Relaxed structures from a DFT study of an O vacancy near the interface of SiO2 on Si(001)

They can include metastable forms and reference structures, such as a clean host or a free molecule. Learned potentials proposed many of the starting structures, and made any amorphous part.

A reaction's end (H8O85Si166), relaxed in r2SCAN:
259
Lattice="12.1738 0 0 0 12.1738 0 -0.3008 0.1299 29.8115" pbc="T T T"
O 0.97 8.327 0.002
O 5.973 6.079 0.094
Si 9.365 11.248 0.116
O 3.813 1.391 0.21
Si 2.465 8.95 0.403
Si 2.264 0.922 0.539
O 10.42 10.085 0.485
Si 4.484 5.556 0.627
Si 11.733 7.676 0.636
Si 7.118 10.571 0.628
Si 5.294 1.923 0.691
Si 11.91 3.914 0.728
Si 7.462 6.628 0.661
Si 9.562 3.287 0.888
O 9.884 0.305 1.016
Si 2.324 10.983 1.683
Si 3.52 7.342 1.823
Si 6.115 0.084 1.923
Si 1.117 2.438 1.944
Si 7.204 8.595 1.931
Si 10.91 9.431 1.929
Si 8.415 4.974 2.026
Si 12.105 5.87 1.988
Si 4.824 3.742 2.061
Si 9.663 1.4 2.217
Si 4.173 11.566 3.148
Si 5.325 8.016 3.24
Si 0.514 10.424 3.168
Si 2.92 3.149 3.309
Si 1.766 6.648 3.262
Si 9.038 9.1 3.334
Si 7.804 0.697 3.433
Si 11.582 1.792 3.448
Si 6.643 4.295 3.404
Si 10.246 5.563 3.386
Si 1.122 8.558 4.547
Si 3.542 1.23 4.56
Si 5.992 6.188 4.642
Si 4.748 9.81 4.631
Si 10.875 3.687 4.694
Si 2.365 4.924 4.722
Si 8.437 10.971 4.672
Si 12.119 12.12 4.725
Si 7.202 2.493 4.785
Si 9.649 7.351 4.764
Si 1.774 0.622 6.018
Si 5.326 1.849 6.018
Si 0.518 4.318 6.048
Si 4.199 5.541 6.039
Si 11.517 7.984 6.025
Si 2.924 9.168 5.978
Si 6.588 10.379 6.014
Si 9.061 3.083 6.078
Si 7.797 6.746 6.064
Si 10.253 11.572 6.053
Si 5.974 0.035 7.378
Si 9.656 1.245 7.407
Si 1.137 2.467 7.372
Si 4.771 3.69 7.383
Si 8.426 4.911 7.416
Si 12.095 6.146 7.395
Si 3.558 7.364 7.382
Si 7.199 8.572 7.414
Si 10.871 9.772 7.424
Si 2.348 10.981 7.385
Si 7.801 0.656 8.741
Si 11.486 1.875 8.747
Si 2.951 3.097 8.743
Si 6.596 4.28 8.759
Si 10.264 5.534 8.755
Si 1.744 6.738 8.756
Si 5.378 7.954 8.768
Si 9.034 9.164 8.78
Si 0.521 10.414 8.767
Si 4.16 11.598 8.751
Si -0.082 0.078 10.128
Si 3.555 1.272 10.103
Si 7.204 2.47 10.133
Si 10.887 3.705 10.117
Si 2.355 4.909 10.124
Si 5.978 6.102 10.125
Si 9.629 7.32 10.138
Si 1.113 8.564 10.098
Si 4.775 9.789 10.111
Si 8.423 11.021 10.108
Si 2.94 9.166 11.438
Si 1.737 0.706 11.492
Si 5.362 1.873 11.492
Si 9.046 3.103 11.467
Si 0.55 4.288 11.497
Si 4.165 5.502 11.515
Si 7.799 6.696 11.501
Si 11.469 7.94 11.466
Si 6.593 10.422 11.464
Si 10.247 11.657 11.465
Si -0.052 6.117 12.83
Si 3.552 7.367 12.823
Si 7.174 8.571 12.779
Si 10.821 9.792 12.762
Si 2.339 11.005 12.755
Si 5.993 0.066 12.856
Si 9.676 1.321 12.854
Si 1.16 2.503 12.944
Si 4.744 3.667 12.905
Si 8.402 4.862 12.893
Si 8.972 9.225 14.106
Si 0.495 10.395 14.055
Si 7.837 0.752 14.195
Si 10.296 5.495 14.162
Si 1.771 6.735 14.216
Si 5.369 8 14.165
Si 4.127 11.585 14.15
Si 11.476 1.919 14.284
Si 6.553 4.237 14.286
Si 2.976 3.079 14.389
Si 9.677 7.41 15.389
Si 5.963 6.181 15.492
Si 1.091 8.619 15.464
Si 8.389 11.063 15.476
Si -0.116 12.146 15.474
Si 4.771 9.803 15.555
Si 3.568 1.128 15.661
Si 10.914 3.755 15.698
Si 2.398 4.99 15.729
Si 7.137 2.409 15.757
H 11.734 6.064 15.944
H 0.247 6.391 16.022
Si 7.928 6.61 16.658
Si 1.773 0.104 16.844
Si 11.31 8.39 16.786
Si 2.833 9.364 16.822
Si 6.439 10.943 16.786
Si 10.307 11.33 16.8
Si 8.864 3.574 16.904
Si 5.534 1.06 17.008
Si 4.303 5.588 17.03
Si 0.58 4.472 17.193
O 8.267 5.086 17.153
O 10.77 9.834 17.323
O 2.331 10.822 17.355
H 4.782 4.352 17.721
O 7.836 7.656 17.906
H 10.067 12.184 17.992
O 11.64 7.554 18.145
O 3.053 8.401 18.147
O 1.261 0.755 18.245
O 6.877 10.188 18.191
O 1.118 3.341 18.26
O 9.188 3.094 18.439
Si 11.83 6.048 18.713
Si 4.151 7.306 18.66
Si 7.021 8.701 18.821
O 10.342 5.46 19.001
O 5.527 8.106 18.977
Si 1.613 2.069 19.103
Si 4.643 1.324 19.224
O 3.223 2.143 19.298
Si 9.659 4.126 19.608
O 4.392 11.99 19.816
O 0.474 6.162 20.102
O 3.724 6.717 20.138
O 5.657 2.127 20.201
O 7.83 8.826 20.207
O 0.812 1.946 20.505
O 10.781 3.379 20.467
O 8.407 4.61 20.476
H 2.182 10.981 20.569
O 6.072 5.707 20.794
H 2.412 7.875 21.007
Si 3.506 11.363 21.049
O 8.031 1.494 21.095
O 8.698 11.153 21.143
O 10.604 0.849 21.16
Si 11.547 2.177 21.2
Si 4.709 6.341 21.396
Si 6.573 2.027 21.529
Si 7.263 4.916 21.546
Si 8.139 9.689 21.54
Si 0.547 6.848 21.567
O 1.687 7.988 21.631
Si 9.117 0.44 21.667
O 4.252 10.075 21.68
O 11.325 7.551 21.98
O 3.378 0.323 22.203
O 6.717 3.514 22.151
O 5.073 7.674 22.22
O 4.002 5.221 22.316
O 6.76 9.773 22.368
O 9.257 9.016 22.466
O 5.889 1.054 22.641
O 0.817 5.628 22.599
Si 5.259 9.232 22.608
O 11.771 2.649 22.729
O 7.762 5.843 22.778
Si 4.361 1.113 23.207
O 3.919 2.661 23.16
O 9.949 4.55 23.189
Si 10.437 8.186 23.16
O 9.025 0.535 23.283
Si 3.884 4.207 23.575
Si 10.995 3.513 23.855
Si 8.955 5.644 23.854
Si 1.093 5.291 24.146
O 9.763 7.02 24.072
O 11.337 9.099 24.162
O 4.979 9.412 24.202
O 2.459 4.461 24.283
O 11.309 0.237 24.442
Si 9.861 0.935 24.597
O 4.268 0.437 24.683
O -0.098 4.345 24.723
O 5.051 4.497 24.668
O 10.108 2.522 24.768
O 1.716 11.987 24.941
O 1.183 6.661 24.984
O 4.801 7.035 25.139
O 8.403 5.115 25.269
Si 5.436 8.487 25.457
O 7.064 8.472 25.593
Si 0.235 12.138 25.581
Si 11.198 9.344 25.77
Si 3.1 12.262 25.751
O 9.092 0.441 25.906
Si 4.949 5.597 25.853
O 9.601 9.404 26.02
O -0.229 10.717 26.245
Si 1.132 7.355 26.441
O 2.269 8.506 26.495
O 0.324 1.287 26.557
O 11.87 8.104 26.588
Si 8.097 9.25 26.581
O 2.918 1.378 26.727
Si 7.756 5.06 26.741
O 6.284 5.724 26.746
O 3.315 10.989 26.718
O 3.683 5.215 26.76
O 7.481 10.736 26.789
O 4.826 8.958 26.886
O 7.468 3.533 27.171
Si 8.291 12.082 27.179
Si 3.327 9.465 27.251
Si 1.562 1.906 27.45
O 1.75 3.527 27.613
O 1.383 6.183 27.552
O 7.274 1.017 27.752
Si 2.475 4.987 27.798
O 8.732 5.856 27.767
O 8.212 8.467 27.989
Si 7.287 2.501 28.393
O 9.33 11.716 28.362
Si 8.746 7.148 28.781
O 3.017 9.379 28.84
O 1.272 1.193 28.879
H -0.162 4.291 29.133
O 5.892 2.601 29.228
H 6.036 10.484 29.192
O 8.558 2.787 29.345
O 3.151 5.16 29.265
O 10.273 7.413 29.325

A reaction's end (H8O85Si166), relaxed in r2SCAN:
259
Lattice="12.1738 0 0 0 12.1738 0 -0.3008 0.1299 29.8115" pbc="T T T"
O 5.987 6.046 0.113
Si 9.357 11.251 0.102
O 3.816 1.378 0.21
Si 2.468 8.952 0.392
Si 2.261 0.925 0.527
O 10.417 10.086 0.454
Si 4.498 5.536 0.649
Si 11.729 7.678 0.611
Si 7.116 10.553 0.625
Si 5.288 1.913 0.709
Si 11.912 3.897 0.724
Si 7.473 6.59 0.686
Si 9.567 3.271 0.891
O 9.886 0.291 1.016
Si 2.323 10.979 1.669
Si 3.524 7.333 1.81
Si 6.118 0.066 1.922
Si 1.118 2.425 1.945
Si 7.212 8.574 1.926
Si 10.909 9.429 1.901
Si 8.422 4.942 2.045
Si 12.105 5.864 1.961
Si 4.823 3.722 2.083
Si 9.667 1.384 2.218
Si 0.517 10.406 3.15
Si 4.175 11.546 3.137
Si 1.77 6.629 3.242
Si 5.332 7.994 3.229
Si 2.918 3.126 3.317
Si 9.05 9.079 3.318
Si 7.81 0.672 3.429
Si 11.589 1.768 3.445
Si 6.65 4.261 3.414
Si 10.262 5.539 3.379
Si 1.129 8.535 4.528
Si 3.549 1.202 4.555
Si 5.998 6.162 4.63
Si 4.755 9.787 4.616
Si 10.889 3.663 4.688
Si 2.366 4.908 4.714
Si 9.663 7.328 4.748
Si 8.45 10.942 4.659
Si -0.042 12.092 4.715
Si 7.212 2.46 4.787
Si 1.788 0.587 6.011
Si 5.336 1.812 6.011
Si 0.531 4.287 6.043
Si 4.208 5.514 6.027
Si 7.809 6.712 6.042
Si 11.532 7.95 6.01
Si 2.935 9.136 5.961
Si 6.601 10.346 5.995
Si 10.268 11.534 6.038
Si 9.076 3.049 6.069
Si 9.676 1.204 7.388
Si 1.155 2.433 7.361
Si 4.784 3.659 7.365
Si 8.438 4.879 7.398
Si -0.065 6.114 7.386
Si 3.573 7.335 7.369
Si 7.208 8.531 7.387
Si 10.887 9.732 7.408
Si 2.368 10.944 7.372
Si 5.992 12.17 7.362
Si 7.824 0.609 8.719
Si 11.504 1.829 8.729
Si 2.973 3.056 8.729
Si 6.609 4.245 8.739
Si 10.276 5.493 8.738
Si 1.765 6.698 8.742
Si 9.044 9.108 8.747
Si 0.542 10.367 8.746
Si 4.187 11.547 8.738
Si 5.398 7.916 8.754
Si 3.587 1.225 10.079
Si 7.231 2.43 10.098
Si 10.902 3.659 10.092
Si 2.387 4.869 10.108
Si 5.998 6.065 10.111
Si 9.64 7.276 10.119
Si 1.138 8.523 10.083
Si 4.803 9.743 10.109
Si 8.429 10.954 10.07
Si -0.064 12.2 10.102
Si 9.061 3.061 11.444
Si 11.487 7.895 11.434
Si 2.97 9.108 11.431
Si 10.253 11.572 11.408
Si 1.77 0.639 11.453
Si 5.407 1.819 11.458
Si 0.574 4.236 11.457
Si 4.197 5.458 11.51
Si 7.817 6.65 11.492
Si 6.624 10.37 11.467
Si 10.841 9.735 12.741
Si 2.366 10.948 12.738
Si 9.653 1.222 12.767
Si -0.027 6.068 12.779
Si 3.574 7.314 12.834
Si 7.202 8.517 12.79
Si 6.023 12.2 12.848
Si 1.194 2.439 12.878
Si 4.819 3.61 12.869
Si 8.44 4.825 12.888
Si 0.527 10.31 14.028
Si 11.476 1.772 14.123
Si 10.354 5.456 14.133
Si 9.015 9.159 14.112
Si 4.157 11.53 14.131
Si 7.859 0.716 14.203
Si 1.765 6.66 14.194
Si 5.396 7.949 14.185
Si 3.041 2.998 14.297
Si 6.604 4.194 14.3
Si 9.75 7.344 15.404
Si 1.126 8.537 15.449
Si -0.097 12.083 15.408
Si 10.88 3.569 15.481
Si 5.997 6.13 15.519
Si 8.401 11.013 15.467
Si 3.599 1.082 15.624
Si 2.47 4.888 15.609
Si 4.797 9.77 15.565
Si 7.193 2.382 15.809
Si 7.981 6.593 16.667
Si 1.773 0.093 16.794
Si 0.55 4.229 16.757
Si 11.377 8.347 16.777
Si 2.84 9.348 16.809
Si 6.463 10.91 16.806
Si 10.334 11.296 16.753
Si 8.974 3.571 16.917
Si 5.539 1.037 17.011
H -0.132 5.524 17.004
Si 4.287 5.556 17.021
O 8.418 5.096 17.171
O 10.802 9.801 17.253
O 2.303 10.806 17.325
H 4.753 4.324 17.728
O 7.884 7.639 17.917
H 10.119 12.152 17.95
O 0.924 3.385 18.13
O 3.059 8.407 18.145
O 1.24 0.792 18.169
O 11.749 7.641 18.179
O 6.907 10.161 18.215
O 9.492 3.231 18.434
H 1.258 5.732 18.555
Si 4.137 7.291 18.653
Si 7.039 8.664 18.834
O 5.539 8.072 18.925
Si 1.524 2.146 18.993
Si 0.049 6.38 19.057
Si 4.556 1.374 19.19
O 3.146 2.237 19.189
O 10.906 5.434 19.21
Si 9.876 4.268 19.639
O 4.254 12.046 19.792
O 3.747 6.686 20.119
O 5.582 2.141 20.189
O 7.821 8.773 20.247
O 8.548 4.905 20.302
O 0.743 2.044 20.413
O 0.635 6.963 20.425
H 2.047 11.117 20.645
O 10.633 3.376 20.714
O 6.132 5.774 20.771
O 7.982 1.352 20.994
O 8.807 11.072 21.141
Si 3.41 11.451 21.064
O 10.626 0.821 21.163
Si 11.532 2.173 21.245
Si 7.394 5.007 21.424
Si 4.749 6.384 21.367
Si 6.595 2.042 21.452
Si 9.127 0.398 21.631
Si 8.072 9.695 21.557
O 4.055 10.102 21.704
O 6.926 3.543 21.946
Si 0.549 7.194 21.993
H 2.096 8.832 21.977
O 3.379 0.422 22.204
O 5.099 7.749 22.155
O 11.248 7.811 22.209
O 6.616 9.973 22.198
O 4.079 5.272 22.324
O 1.76 8.122 22.531
Si 5.187 9.308 22.554
O 5.892 1.185 22.651
O 0.66 5.764 22.747
O 7.858 5.859 22.726
O 8.999 9.007 22.678
O 11.815 2.592 22.787
O 9.007 0.545 23.243
Si 4.362 1.205 23.215
O 3.89 2.741 23.186
O 10.023 4.585 23.272
Si 10.266 8.3 23.371
Si 3.887 4.29 23.59
Si 11.021 3.477 23.898
Si 8.964 5.643 23.888
Si 1.04 5.318 24.248
O 9.705 7.039 24.228
O 4.992 9.461 24.163
O 2.464 4.591 24.272
O 11.155 9.242 24.348
O 11.26 0.213 24.491
Si 9.809 0.917 24.589
O 4.241 0.49 24.673
O 5.039 4.536 24.709
O 10.074 2.501 24.769
O -0.055 4.252 24.798
O 1.674 12.019 24.968
O 1.056 6.647 25.144
O 4.814 7.081 25.104
O 8.315 5.078 25.247
Si 5.433 8.538 25.426
O 7.059 8.529 25.607
Si 0.202 12.188 25.63
Si 3.076 0.136 25.748
O 8.988 0.416 25.865
Si 4.93 5.664 25.867
Si 11.141 9.441 25.96
O 9.559 9.479 26.273
O -0.25 10.808 26.387
O 2.242 8.548 26.508
O 0.301 1.371 26.554
Si 1.09 7.411 26.558
O 2.9 1.431 26.715
Si 7.715 5.09 26.74
O 11.849 8.193 26.73
Si 8.017 9.28 26.687
O 3.303 11.036 26.716
O 3.641 5.333 26.765
O 6.256 5.785 26.771
O 4.805 9.002 26.85
O 7.384 10.761 26.874
O 7.417 3.578 27.205
Si 3.315 9.508 27.242
Si 8.231 12.104 27.186
Si 1.55 1.969 27.444
O 1.743 3.59 27.599
O 8.727 5.893 27.726
O 1.381 6.262 27.688
O 7.235 1.056 27.751
Si 2.469 5.043 27.831
O 8.07 8.453 28.073
Si 7.266 2.529 28.412
O 9.299 11.759 28.353
Si 8.72 7.141 28.794
O 3.024 9.405 28.835
O 1.272 1.242 28.869
H -0.165 4.251 29.123
H 6.016 10.469 29.203
O 5.884 2.624 29.263
O 8.558 2.787 29.342
O 3.182 5.124 29.283
O 10.257 7.432 29.301
O 0.67 8.461 29.799

A reaction's end (H8O85Si166), relaxed in r2SCAN:
259
Lattice="12.1738 0 0 0 12.1738 0 -0.3008 0.1299 29.8115" pbc="T T T"
O 5.977 6.048 0.121
Si 9.344 11.268 0.111
O 3.816 1.384 0.197
Si 2.454 8.946 0.37
O 10.4 10.09 0.437
Si 2.261 0.933 0.519
Si 4.478 5.552 0.636
Si 11.707 7.692 0.601
Si 7.104 10.556 0.623
Si 5.291 1.927 0.683
Si 11.897 3.896 0.716
Si 7.457 6.571 0.723
Si 9.555 3.262 0.893
O 9.886 0.272 1.064
Si 2.317 10.979 1.647
Si 3.505 7.339 1.806
Si 6.111 0.078 1.911
Si 1.105 2.425 1.94
Si 12.082 5.869 1.945
Si 7.195 8.575 1.928
Si 10.893 9.443 1.89
Si 4.803 3.727 2.063
Si 8.402 4.919 2.062
Si 9.656 1.389 2.239
Si 0.507 10.411 3.132
Si 4.165 11.551 3.122
Si 1.747 6.629 3.231
Si 5.313 7.997 3.228
Si 2.906 3.125 3.306
Si 9.035 9.085 3.311
Si 7.791 0.678 3.433
Si 6.62 4.254 3.416
Si 10.247 5.538 3.376
Si 11.582 1.775 3.45
Si 3.533 1.2 4.546
Si 1.11 8.537 4.514
Si 5.978 6.162 4.627
Si 4.738 9.791 4.609
Si 10.875 3.667 4.688
Si 2.348 4.907 4.702
Si 9.644 7.33 4.738
Si 8.432 10.944 4.655
Si 12.12 12.089 4.706
Si 7.185 2.458 4.792
Si 2.916 9.133 5.948
Si 1.772 0.582 6.003
Si 5.313 1.804 6.013
Si 0.517 4.286 6.038
Si 4.187 5.508 6.02
Si 7.792 6.713 6.035
Si 11.515 7.95 5.997
Si 6.583 10.344 5.99
Si 10.254 11.532 6.027
Si 9.057 3.05 6.062
Si 9.661 1.202 7.376
Si 1.136 2.426 7.351
Si 4.761 3.651 7.361
Si 8.419 4.879 7.391
Si 12.09 6.114 7.374
Si 3.551 7.33 7.357
Si 7.192 8.531 7.384
Si 10.869 9.729 7.397
Si 2.347 10.935 7.363
Si 5.972 12.162 7.362
Si 7.813 0.601 8.708
Si 11.486 1.822 8.722
Si 2.949 3.044 8.723
Si 6.591 4.239 8.73
Si 10.26 5.491 8.728
Si 1.742 6.694 8.73
Si 5.377 7.906 8.742
Si 9.031 9.108 8.744
Si 0.521 10.359 8.737
Si 4.163 11.534 8.73
Si 3.555 1.207 10.072
Si 7.221 2.42 10.082
Si 10.887 3.656 10.081
Si 2.358 4.86 10.091
Si 5.976 6.058 10.102
Si 9.624 7.271 10.112
Si 1.111 8.513 10.074
Si 4.777 9.726 10.098
Si 8.422 10.955 10.071
Si -0.086 12.189 10.094
Si 5.389 1.798 11.424
Si 9.051 3.052 11.432
Si 11.467 7.882 11.435
Si 2.939 9.097 11.42
Si 6.606 10.349 11.441
Si 10.246 11.57 11.423
Si 1.736 0.62 11.456
Si 0.556 4.226 11.452
Si 4.164 5.452 11.488
Si 7.802 6.639 11.481
Si 10.821 9.719 12.748
Si 2.324 10.922 12.741
Si 9.662 1.235 12.78
Si 4.793 3.592 12.816
Si -0.043 6.053 12.782
Si 3.534 7.303 12.821
Si 7.183 8.504 12.774
Si 5.996 12.174 12.809
Si 1.166 2.428 12.877
Si 8.43 4.813 12.874
Si 7.835 0.683 14.146
Si 10.342 5.436 14.14
Si 5.362 7.942 14.148
Si 8.992 9.133 14.112
Si 0.495 10.277 14.06
Si 4.132 11.513 14.101
Si 11.468 1.804 14.18
Si 6.567 4.178 14.238
Si 1.742 6.645 14.208
Si 3.039 2.966 14.257
Si 9.729 7.312 15.405
Si 8.382 11.003 15.438
Si -0.118 12.072 15.423
Si 5.969 6.114 15.455
Si 1.076 8.499 15.507
Si 4.76 9.754 15.531
Si 3.583 1.06 15.596
Si 10.876 3.611 15.573
Si 2.483 4.841 15.57
Si 7.131 2.344 15.704
Si 7.94 6.53 16.617
Si 6.428 10.904 16.749
Si 1.769 0.082 16.787
Si 0.606 4.272 16.815
Si 11.308 8.31 16.843
Si 2.819 9.334 16.809
Si 10.3 11.285 16.753
Si 8.855 3.49 16.86
Si 5.524 1.031 16.974
Si 4.294 5.519 16.976
O 8.268 5.005 17.12
H 0.201 5.655 17.146
O 10.751 9.788 17.262
O 2.297 10.797 17.331
H 4.784 4.3 17.688
O 7.851 7.596 17.851
H 10.069 12.139 17.948
O 1.266 0.827 18.146
O 3.069 8.375 18.13
O 6.866 10.132 18.144
O 0.994 3.434 18.184
O 11.557 7.614 18.287
O 9.172 3.015 18.4
Si 4.153 7.253 18.601
O 10.511 5.258 18.768
Si 7.027 8.642 18.758
O 5.543 8.027 18.912
Si 1.569 2.156 19.003
Si 4.591 1.386 19.173
O 3.187 2.252 19.193
H 0.856 5.762 19.198
Si 11.667 6.305 19.218
Si 9.678 4.088 19.518
O 4.291 12.059 19.749
O 3.749 6.638 20.079
O 7.84 8.785 20.136
O 5.621 2.142 20.179
O 8.458 4.724 20.348
O 0.781 2.007 20.415
O 10.7 3.357 20.495
H 2.301 7.35 20.702
H 2.256 10.842 20.656
O 6.108 5.729 20.767
O 11.39 6.671 20.768
O 8.014 1.421 21.037
Si 3.557 11.375 21.046
O 10.617 0.825 21.13
O 8.738 11.102 21.105
Si 11.532 2.174 21.172
O 1.62 7.822 21.205
Si 4.74 6.35 21.362
Si 6.583 2.026 21.478
Si 7.336 4.948 21.471
Si 8.241 9.606 21.466
Si 9.127 0.4 21.626
O 4.498 10.209 21.656
Si 0.377 7.035 21.842
O 6.824 3.521 22.053
O 3.38 0.348 22.183
O 5.052 7.715 22.151
O 9.46 8.89 22.219
O 4.039 5.248 22.308
O 6.938 9.617 22.413
O 5.893 1.091 22.623
O 0.807 5.67 22.614
Si 5.378 9.24 22.585
O 11.759 2.652 22.701
O 7.817 5.868 22.718
O 11.875 8.039 22.881
O 3.939 2.693 23.132
O 9.041 0.497 23.241
Si 4.361 1.141 23.189
O 10.008 4.644 23.22
Si 10.412 8.399 23.408
Si 3.899 4.234 23.562
Si 10.991 3.519 23.838
Si 8.967 5.714 23.849
O 9.703 7.125 24.127
Si 1.09 5.283 24.157
O 5.08 9.441 24.174
O 2.469 4.474 24.254
O 11.305 0.276 24.496
O 10.747 9.56 24.473
Si 9.832 0.93 24.575
O 4.232 0.474 24.668
O 10.046 2.531 24.703
O -0.073 4.297 24.723
O 5.05 4.522 24.672
O 1.181 6.633 25.025
O 1.677 11.994 25.025
O 4.875 7.076 25.088
O 8.363 5.163 25.239
Si 5.499 8.524 25.449
O 7.123 8.523 25.672
Si 0.205 12.223 25.666
Si 3.091 0.131 25.77
Si 4.952 5.648 25.835
O 9.031 0.418 25.864
Si 11.076 9.523 26.056
Si 1.145 7.423 26.428
O 2.298 8.562 26.427
O -0.266 8.214 26.545
O 11.884 10.88 26.467
O 0.316 1.426 26.553
O 2.918 1.436 26.726
Si 7.747 5.125 26.726
O 3.654 5.331 26.722
O 9.595 9.412 26.668
O 3.358 11.039 26.737
O 6.263 5.756 26.758
Si 8 9.279 26.822
O 4.843 8.986 26.86
O 7.399 10.783 26.895
O 7.492 3.605 27.195
Si 3.347 9.499 27.225
Si 8.242 12.135 27.181
Si 1.569 1.997 27.445
O 1.757 3.616 27.589
O 1.39 6.29 27.588
O 7.224 1.093 27.693
O 8.723 5.955 27.722
Si 2.474 5.076 27.787
O 7.894 8.45 28.207
Si 7.272 2.549 28.387
O 9.286 11.836 28.379
Si 8.68 7.157 28.838
O 3.01 9.367 28.806
O 1.273 1.267 28.865
H -0.18 4.245 29.114
O 5.881 2.643 29.23
O 3.168 5.184 29.247
H 5.996 10.485 29.203
O 10.229 7.476 29.29
O 8.547 2.761 29.353
O 0.651 8.464 29.784
